Relaxed structures from a DFT study of Os on Al's site at the top of the slip by 1/6[11-2] on (111) in Al (Fm-3m)

They can include metastable forms and reference structures, such as a clean host or a free molecule. Learned potentials proposed many of the starting structures, and made any amorphous part.

A guest at one site (Al119Os), relaxed in r2SCAN with the slip held:
120
Lattice="8.4746 -4.8928 0 0 9.7857 0 -0.5367 1.3211 23.1766" pbc="T T T"
Al 5.65 -1.63 1.106
Al 1.414 0.816 1.107
Al 4.236 0.817 1.107
Al 7.063 0.815 1.107
Al -0.001 3.262 1.103
Al 2.826 3.259 1.107
Al 5.652 3.262 1.103
Al 1.413 5.709 1.108
Al 4.235 5.709 1.108
Al 7.061 5.708 1.108
Al 0 8.156 1.107
Al 2.824 8.153 1.104
Al 4.233 -0.815 3.422
Al 7.061 -0.816 3.418
Al 0.003 1.632 3.42
Al 2.826 1.631 3.447
Al 5.649 1.634 3.423
Al 1.411 4.074 3.421
Al 4.239 4.075 3.42
Al 7.063 4.078 3.419
Al -0.002 6.525 3.41
Al 2.824 6.524 3.419
Al 5.649 6.522 3.41
Al 1.416 8.971 3.42
Al 7.055 -2.45 5.726
Al 5.645 0.003 5.728
Al 7.07 2.452 5.738
Al -0.011 4.899 5.729
Al 2.825 4.886 5.727
Al 5.659 4.896 5.738
Al 1.406 7.334 5.726
Al 4.237 7.326 5.729
Al 0.005 9.789 5.731
Al 2.825 0.001 5.765
Al 1.413 2.446 5.765
Al 4.244 2.451 5.766
Al 5.617 -1.621 8.042
Al -0.061 3.289 8.013
Al 5.709 3.296 8.046
Al 1.405 5.675 8.041
Al 2.818 8.088 8.013
Al 1.442 0.833 8.085
Al 4.211 0.84 8.071
Al 7.018 0.843 8.062
Al 2.833 3.226 8.069
Al 4.239 5.656 8.063
Al 7.105 5.727 8.069
Al 0.037 8.183 8.07
Os 2.834 1.637 10.196
Al 4.194 -0.785 10.28
Al 7.058 -0.818 10.337
Al 1.418 4.025 10.279
Al 2.82 6.522 10.338
Al 5.542 1.642 10.371
Al 0.114 1.654 10.368
Al 4.193 3.978 10.371
Al 7.068 4.081 10.384
Al -0.018 6.547 10.355
Al 5.662 6.497 10.357
Al 1.488 9.056 10.367
Al 3.667 0.549 12.561
Al 2.308 2.9 12.56
Al 5.089 -1.909 12.67
Al 7.918 -1.947 12.716
Al 6.524 0.517 12.703
Al 7.953 2.951 12.743
Al 0.892 5.363 12.669
Al 3.711 5.392 12.703
Al 6.532 5.412 12.743
Al 2.274 7.832 12.717
Al 0.847 0.489 12.751
Al 5.166 2.982 12.774
Al 7.933 -3.566 15.05
Al 3.7 -1.114 15.004
Al 6.521 -1.116 15.017
Al 2.295 1.325 14.959
Al 5.1 1.314 15.015
Al 7.942 1.318 15.023
Al 0.886 3.762 15.004
Al 3.688 3.758 15.016
Al 2.294 6.206 15.018
Al 5.112 6.219 15.023
Al 6.533 3.771 15.059
Al 0.878 8.654 15.052
Al 6.522 -2.753 17.341
Al 2.292 -0.303 17.333
Al 5.113 -0.31 17.34
Al 7.943 -0.313 17.329
Al 0.883 2.136 17.333
Al 3.694 2.133 17.328
Al 6.524 2.128 17.338
Al 2.289 4.584 17.34
Al 5.105 4.586 17.338
Al 0.878 7.024 17.341
Al 3.699 7.035 17.329
Al 7.94 4.584 17.356
Al 5.112 -1.94 19.654
Al 7.939 -1.942 19.652
Al 0.876 0.507 19.658
Al 3.701 0.508 19.659
Al 6.528 0.504 19.655
Al 7.938 2.949 19.656
Al 2.29 2.951 19.657
Al 5.111 2.95 19.651
Al 0.877 5.397 19.657
Al 3.701 5.401 19.655
Al 6.522 5.399 19.657
Al 2.288 7.847 19.65
Al 7.938 -3.571 21.969
Al 3.701 -1.127 21.966
Al 6.525 -1.127 21.968
Al 2.29 1.324 21.969
Al 5.114 1.322 21.966
Al 7.937 1.32 21.969
Al 0.876 3.767 21.964
Al 3.7 3.769 21.964
Al 6.525 3.767 21.967
Al 2.287 6.213 21.97
Al 5.112 6.214 21.97
Al 0.875 8.66 21.966

A guest at one site (Al119Os), relaxed in r2SCAN with the slip held:
120
Lattice="8.4746 -4.8928 0 0 9.7857 0 -0.5367 1.3211 23.1766" pbc="T T T"
Al 5.649 -1.631 1.112
Al 1.413 0.815 1.139
Al 4.235 0.818 1.117
Al 7.062 0.816 1.104
Al -0.001 3.257 1.114
Al 2.826 3.259 1.114
Al 5.651 3.262 1.112
Al 1.412 5.708 1.112
Al 4.236 5.709 1.104
Al 7.066 5.711 1.115
Al 0.006 8.156 1.115
Al 2.82 8.156 1.114
Al 4.231 -0.812 3.42
Al 7.056 -0.812 3.422
Al 5.656 1.633 3.422
Al 1.412 4.07 3.418
Al 4.243 4.081 3.421
Al 7.07 4.082 3.42
Al -0.001 6.517 3.422
Al 2.825 6.516 3.423
Al 5.644 6.525 3.422
Al 0.003 1.63 3.465
Al 2.824 1.631 3.464
Al 1.412 8.974 3.464
Al 7.016 -2.423 5.724
Al 5.612 0.019 5.742
Al 4.285 2.474 5.72
Al 7.096 2.47 5.745
Al 2.821 4.85 5.742
Al 0 4.851 5.742
Al 5.687 4.911 5.744
Al 1.409 7.288 5.723
Al 4.201 7.36 5.743
Al 2.789 0.022 5.784
Al 1.414 2.404 5.783
Al 0.041 9.81 5.793
Al 5.646 -1.635 8.022
Os 1.436 0.829 8.009
Al 4.165 0.816 8.02
Al 7.058 0.818 8.027
Al 0.034 3.192 8.022
Al 2.789 3.198 8.02
Al 5.65 3.262 8.025
Al 1.407 5.707 8.022
Al 4.237 5.704 8.027
Al 7.138 5.702 8.033
Al 0.032 8.223 8.032
Al 2.782 8.219 8.022
Al 4.289 -0.849 10.332
Al 7.098 -0.83 10.303
Al 0.037 1.605 10.268
Al 2.791 1.61 10.271
Al 5.61 1.612 10.314
Al 1.409 4.139 10.332
Al 4.202 4.053 10.313
Al 5.69 6.497 10.316
Al -0.002 6.573 10.316
Al 2.83 6.564 10.303
Al 1.409 9.014 10.269
Al 7.01 4.047 10.355
Al 5.124 -1.944 12.709
Al 7.944 -1.946 12.697
Al 0.866 0.5 12.661
Al 3.696 0.509 12.682
Al 6.524 0.507 12.693
Al 2.289 2.946 12.682
Al 7.934 2.947 12.731
Al 5.119 2.955 12.71
Al 0.879 5.411 12.71
Al 3.7 5.397 12.693
Al 6.519 5.398 12.729
Al 2.287 7.853 12.699
Al 7.941 -3.573 15.025
Al 3.701 -1.123 15.026
Al 6.53 -1.123 15.022
Al 2.284 1.319 15.008
Al 5.112 1.317 15.024
Al 7.937 1.317 15.032
Al 0.879 3.767 15.026
Al 3.696 3.769 15.024
Al 6.523 3.766 15.041
Al 2.291 6.216 15.022
Al 5.109 6.215 15.031
Al 0.876 8.664 15.026
Al 6.526 -2.757 17.34
Al 2.288 -0.307 17.343
Al 5.114 -0.309 17.342
Al 7.941 -0.312 17.343
Al 0.878 2.135 17.342
Al 3.697 2.135 17.337
Al 6.525 2.134 17.343
Al 2.29 4.584 17.342
Al 5.111 4.583 17.344
Al 7.937 4.583 17.347
Al 0.876 7.029 17.339
Al 3.7 7.032 17.342
Al 5.113 -1.943 19.66
Al 7.938 -1.942 19.656
Al 0.877 0.508 19.66
Al 3.702 0.507 19.657
Al 6.525 0.505 19.661
Al 2.289 2.953 19.654
Al 5.113 2.951 19.658
Al 7.937 2.951 19.658
Al 0.875 5.398 19.662
Al 3.699 5.398 19.661
Al 6.525 5.399 19.661
Al 2.289 7.845 19.657
Al 7.939 -3.571 21.974
Al 3.701 -1.124 21.973
Al 6.524 -1.126 21.97
Al 2.287 1.322 21.973
Al 5.114 1.321 21.974
Al 7.939 1.321 21.975
Al 0.876 3.764 21.973
Al 3.703 3.768 21.97
Al 6.526 3.769 21.974
Al 2.287 6.214 21.975
Al 5.112 6.214 21.975
Al 0.875 8.659 21.971

A guest at one site (Al119Os), relaxed in r2SCAN with the slip held:
120
Lattice="8.4746 -4.8928 0 0 9.7857 0 -0.5367 1.3211 23.1766" pbc="T T T"
Al 5.643 -1.628 1.113
Al 4.23 0.82 1.111
Al 7.057 0.82 1.112
Al 5.657 3.264 1.114
Al 1.412 5.699 1.11
Al 4.243 5.712 1.113
Al 7.07 5.713 1.111
Al -0.001 8.147 1.113
Al 2.826 8.147 1.112
Al 1.412 0.818 1.157
Al 0.002 3.261 1.157
Al 2.823 3.261 1.157
Al 4.201 -0.793 3.431
Al 7.015 -0.788 3.41
Al 5.612 1.651 3.431
Al 4.285 4.105 3.411
Al 7.099 4.1 3.433
Al 0.001 6.48 3.431
Al 2.823 6.479 3.43
Al 5.687 6.544 3.432
Al 1.412 8.915 3.41
Al 0.038 1.654 3.476
Al 2.788 1.653 3.476
Al 1.413 4.034 3.475
Al 7.139 -2.447 5.717
Al 5.651 -0.001 5.716
Al 2.787 0.068 5.715
Os 1.409 2.444 5.695
Al 4.162 2.448 5.713
Al 7.062 2.447 5.716
Al 0.04 4.826 5.715
Al 2.789 4.826 5.713
Al 5.649 4.893 5.718
Al 1.412 7.341 5.717
Al 4.237 7.339 5.717
Al 0.037 9.853 5.717
Al 1.411 0.861 7.947
Al 0.039 3.238 7.946
Al 2.785 3.238 7.945
Al 5.688 -1.655 8.001
Al 4.285 0.789 8.018
Al 7.1 0.793 7.999
Al 5.611 3.243 8.001
Al 4.202 5.685 8
Al 7.017 5.682 8.019
Al 1.413 5.763 8.018
Al -0.001 8.201 8.001
Al 2.824 8.199 7.999
Al 4.24 -0.822 10.323
Al 7.072 -0.819 10.324
Al 0.002 1.632 10.276
Al 2.825 1.632 10.275
Al 5.654 1.634 10.327
Al 1.413 4.076 10.277
Al 4.225 4.069 10.336
Al 7.058 4.074 10.328
Al -0.003 6.531 10.324
Al 2.83 6.525 10.327
Al 5.644 6.523 10.328
Al 1.414 8.981 10.325
Al 5.113 -1.939 12.719
Al 7.939 -1.948 12.703
Al 0.87 0.509 12.704
Al 3.698 0.51 12.709
Al 6.528 0.506 12.712
Al 2.288 2.952 12.688
Al 5.115 2.95 12.724
Al 7.94 2.952 12.719
Al 0.88 5.395 12.709
Al 3.7 5.402 12.724
Al 6.522 5.396 12.72
Al 2.289 7.847 12.713
Al 7.937 -3.572 15.038
Al 3.7 -1.123 15.035
Al 6.527 -1.126 15.034
Al 2.287 1.324 15.034
Al 5.113 1.321 15.038
Al 7.941 1.319 15.037
Al 0.877 3.765 15.033
Al 3.696 3.765 15.036
Al 6.526 3.767 15.04
Al 2.288 6.215 15.038
Al 5.112 6.215 15.041
Al 0.876 8.662 15.033
Al 2.288 -0.309 17.347
Al 7.939 -0.311 17.346
Al 3.701 2.137 17.349
Al 2.288 4.584 17.346
Al 7.938 4.583 17.35
Al 6.526 -2.755 17.352
Al 5.114 -0.312 17.351
Al 0.877 2.139 17.35
Al 6.525 2.136 17.353
Al 5.112 4.582 17.351
Al 0.875 7.029 17.353
Al 3.699 7.029 17.352
Al 5.113 -1.941 19.667
Al 7.939 -1.94 19.668
Al 0.875 0.504 19.664
Al 3.701 0.507 19.666
Al 6.525 0.505 19.663
Al 2.286 2.953 19.667
Al 5.114 2.951 19.666
Al 7.94 2.952 19.668
Al 0.875 5.395 19.667
Al 3.702 5.399 19.663
Al 6.526 5.401 19.666
Al 2.287 7.846 19.668
Al 7.943 -3.57 21.982
Al 3.7 -1.125 21.97
Al 6.529 -1.124 21.982
Al 2.283 1.323 21.981
Al 5.112 1.322 21.979
Al 7.937 1.316 21.981
Al 0.875 3.766 22.007
Al 3.698 3.771 21.984
Al 6.526 3.768 21.97
Al 2.289 6.21 21.981
Al 5.114 6.215 21.979
Al 0.875 8.66 21.979

A guest at one site (Al119Os), relaxed in r2SCAN with the slip held:
120
Lattice="8.4746 -4.8928 0 0 9.7857 0 -0.5367 1.3211 23.1766" pbc="T T T"
Al 5.614 -1.608 1.123
Al 8.429 -1.604 1.103
Al 7.025 0.836 1.123
Al 5.696 3.288 1.105
Al 1.414 5.665 1.122
Al 4.235 5.665 1.123
Al 7.099 5.729 1.124
Al 2.825 8.101 1.103
Al 0.036 8.177 1.125
Al 1.45 0.839 1.173
Al 4.2 0.838 1.172
Al 2.825 3.218 1.171
Al 4.2 -0.75 3.407
Al 7.062 -0.816 3.405
Al 0.075 1.631 3.408
Os 2.825 1.63 3.41
Al 5.575 1.631 3.405
Al 1.45 4.012 3.406
Al 4.2 4.012 3.406
Al 7.062 4.078 3.406
Al -0.001 6.524 3.405
Al 2.825 6.524 3.406
Al 5.65 6.523 3.406
Al 1.45 9.036 3.407
Al 2.825 0.043 5.643
Al 1.45 2.424 5.642
Al 4.2 2.423 5.643
Al 7.1 -2.466 5.69
Al 5.696 -0.028 5.71
Al 7.026 2.425 5.69
Al 0.036 4.87 5.689
Al 2.824 4.947 5.71
Al 5.613 4.872 5.689
Al 1.415 7.383 5.69
Al 4.235 7.383 5.69
Al -0.046 9.759 5.71
Al 5.655 -1.635 8.009
Al 1.413 0.816 7.962
Al 4.236 0.815 7.963
Al 7.068 0.813 8.01
Al 0.008 3.259 8.01
Al 2.824 3.26 7.964
Al 5.642 3.257 8.011
Al 1.412 5.716 8.009
Al 4.238 5.714 8.01
Al 7.056 5.706 8.009
Al -0.006 8.151 8.01
Al 2.826 8.163 8.011
Al 4.239 -0.813 10.324
Al 7.063 -0.816 10.327
Al 0.004 1.63 10.322
Al 2.826 1.632 10.297
Al 5.646 1.628 10.327
Al 1.416 4.078 10.324
Al 4.231 4.076 10.326
Al 7.061 4.076 10.328
Al -0.001 6.526 10.337
Al 2.824 6.524 10.327
Al 5.651 6.522 10.337
Al 1.414 8.974 10.325
Al 5.112 -1.937 12.718
Al 7.937 -1.942 12.718
Al 0.873 0.504 12.723
Al 3.697 0.509 12.717
Al 6.527 0.508 12.719
Al 2.289 2.948 12.716
Al 5.113 2.952 12.72
Al 7.938 2.953 12.722
Al 0.879 5.396 12.72
Al 3.704 5.399 12.719
Al 6.526 5.398 12.722
Al 2.287 7.844 12.717
Al 7.938 -3.571 15.044
Al 3.7 -1.124 15.039
Al 6.526 -1.127 15.042
Al 2.289 1.323 15.043
Al 5.113 1.321 15.041
Al 7.937 1.32 15.044
Al 0.877 3.766 15.038
Al 3.701 3.768 15.037
Al 6.525 3.767 15.044
Al 2.288 6.214 15.045
Al 5.112 6.214 15.043
Al 0.875 8.66 15.042
Al 6.525 -2.757 17.357
Al 2.288 -0.312 17.354
Al 5.113 -0.309 17.356
Al 7.937 -0.31 17.353
Al 0.877 2.137 17.358
Al 3.698 2.137 17.357
Al 6.527 2.136 17.357
Al 2.288 4.58 17.357
Al 5.114 4.584 17.353
Al 7.938 4.585 17.357
Al 0.877 7.029 17.358
Al 3.7 7.03 17.358
Al 5.112 -1.941 19.663
Al 7.941 -1.939 19.674
Al 0.881 0.507 19.674
Al 3.696 0.508 19.674
Al 6.525 0.506 19.671
Al 2.288 2.951 19.699
Al 5.11 2.956 19.677
Al 7.938 2.953 19.663
Al 0.875 5.393 19.673
Al 3.701 5.394 19.673
Al 6.526 5.399 19.671
Al 2.288 7.845 19.672
Al 7.944 -3.568 21.978
Al 3.702 -1.133 21.981
Al 6.519 -1.123 21.981
Al 2.288 1.325 22.024
Al 5.107 1.325 21.978
Al 7.933 1.326 21.98
Al 0.878 3.767 22.025
Al 3.698 3.766 22.025
Al 6.532 3.769 21.982
Al 2.288 6.206 21.976
Al 5.118 6.217 21.981
Al 0.875 8.654 21.981

A guest at one site (Al119Os), relaxed in r2SCAN with the slip held:
120
Lattice="8.4746 -4.8928 0 0 9.7857 0 -0.5367 1.3211 23.1766" pbc="T T T"
Al 5.65 -1.631 1.098
Os 1.41 0.814 1.104
Al 4.163 0.816 1.098
Al 7.062 0.816 1.098
Al 0.038 3.198 1.099
Al 2.789 3.196 1.098
Al 5.65 3.262 1.099
Al 1.413 5.709 1.098
Al 4.238 5.708 1.099
Al 7.136 5.709 1.099
Al 0.037 8.219 1.099
Al 2.788 8.22 1.1
Al 0.038 1.609 3.333
Al 2.788 1.608 3.332
Al 1.413 9.013 3.335
Al 4.284 -0.843 3.401
Al 7.098 -0.838 3.381
Al 5.613 1.61 3.381
Al 1.412 4.131 3.401
Al 4.201 4.056 3.38
Al 7.015 4.05 3.4
Al 5.687 6.504 3.382
Al 0.002 6.568 3.382
Al 2.823 6.567 3.382
Al 7.068 -2.45 5.703
Al 2.823 0 5.657
Al 5.656 -0.002 5.702
Al 1.412 2.444 5.658
Al 4.231 2.442 5.704
Al 7.058 2.443 5.701
Al -0.002 4.9 5.701
Al 2.826 4.9 5.701
Al 5.643 4.892 5.7
Al 1.413 7.347 5.705
Al 4.242 7.335 5.702
Al 0.002 9.786 5.657
Al 5.651 -1.632 8.011
Al 1.412 0.816 7.983
Al 4.234 0.813 8.007
Al 7.063 0.816 8.02
Al 0.004 3.261 8.008
Al 2.82 3.261 8.007
Al 5.648 3.261 8.011
Al 1.412 5.709 8.01
Al 4.237 5.708 8.019
Al 7.066 5.706 8.006
Al 0 8.159 8.01
Al 2.825 8.158 8.009
Al 4.236 -0.815 10.334
Al 7.061 -0.817 10.333
Al 0.003 1.631 10.331
Al 2.824 1.63 10.329
Al 5.65 1.63 10.332
Al 1.412 4.077 10.334
Al 4.236 4.076 10.332
Al 7.062 4.078 10.337
Al 0.002 6.524 10.332
Al 2.823 6.524 10.331
Al 5.65 6.524 10.332
Al 1.413 8.973 10.332
Al 5.113 -1.942 12.726
Al 7.939 -1.942 12.721
Al 0.877 0.508 12.726
Al 3.702 0.507 12.723
Al 6.525 0.504 12.726
Al 2.289 2.952 12.72
Al 5.115 2.952 12.726
Al 7.937 2.951 12.725
Al 0.875 5.398 12.727
Al 3.699 5.399 12.725
Al 6.524 5.399 12.727
Al 2.287 7.845 12.722
Al 3.701 -1.124 15.048
Al 6.524 -1.126 15.046
Al 2.286 1.322 15.049
Al 5.115 1.321 15.05
Al 0.876 3.765 15.049
Al 3.702 3.768 15.045
Al 6.526 3.769 15.049
Al 5.112 6.214 15.05
Al 0.875 8.659 15.046
Al 7.939 -3.571 15.051
Al 7.939 1.321 15.05
Al 2.287 6.215 15.05
Al 6.528 -2.754 17.365
Al 2.284 -0.308 17.364
Al 5.112 -0.309 17.362
Al 7.937 -0.314 17.364
Al 0.876 2.136 17.39
Al 3.698 2.14 17.367
Al 6.526 2.137 17.354
Al 2.289 4.579 17.363
Al 5.114 4.584 17.362
Al 7.943 4.584 17.365
Al 0.875 7.029 17.363
Al 3.7 7.029 17.353
Al 5.107 -1.938 19.673
Al 7.941 -1.941 19.719
Al 0.876 0.509 19.719
Al 3.694 0.51 19.672
Al 6.521 0.51 19.673
Al 7.937 2.945 19.673
Al 2.285 2.951 19.72
Al 5.119 2.954 19.674
Al 0.876 5.39 19.67
Al 3.705 5.402 19.673
Al 6.532 5.403 19.67
Al 2.29 7.837 19.673
Al 3.665 -1.103 21.991
Al 6.48 -1.099 21.971
Al -0.498 1.345 22.04
Al 2.25 1.344 22.04
Al 5.076 1.341 21.991
Al 7.94 1.278 21.991
Al 0.876 3.723 22.039
Al 3.746 3.794 21.973
Al 6.561 3.789 21.993
Al 2.286 6.171 21.991
Al 5.15 6.234 21.992
Al 0.876 8.607 21.971
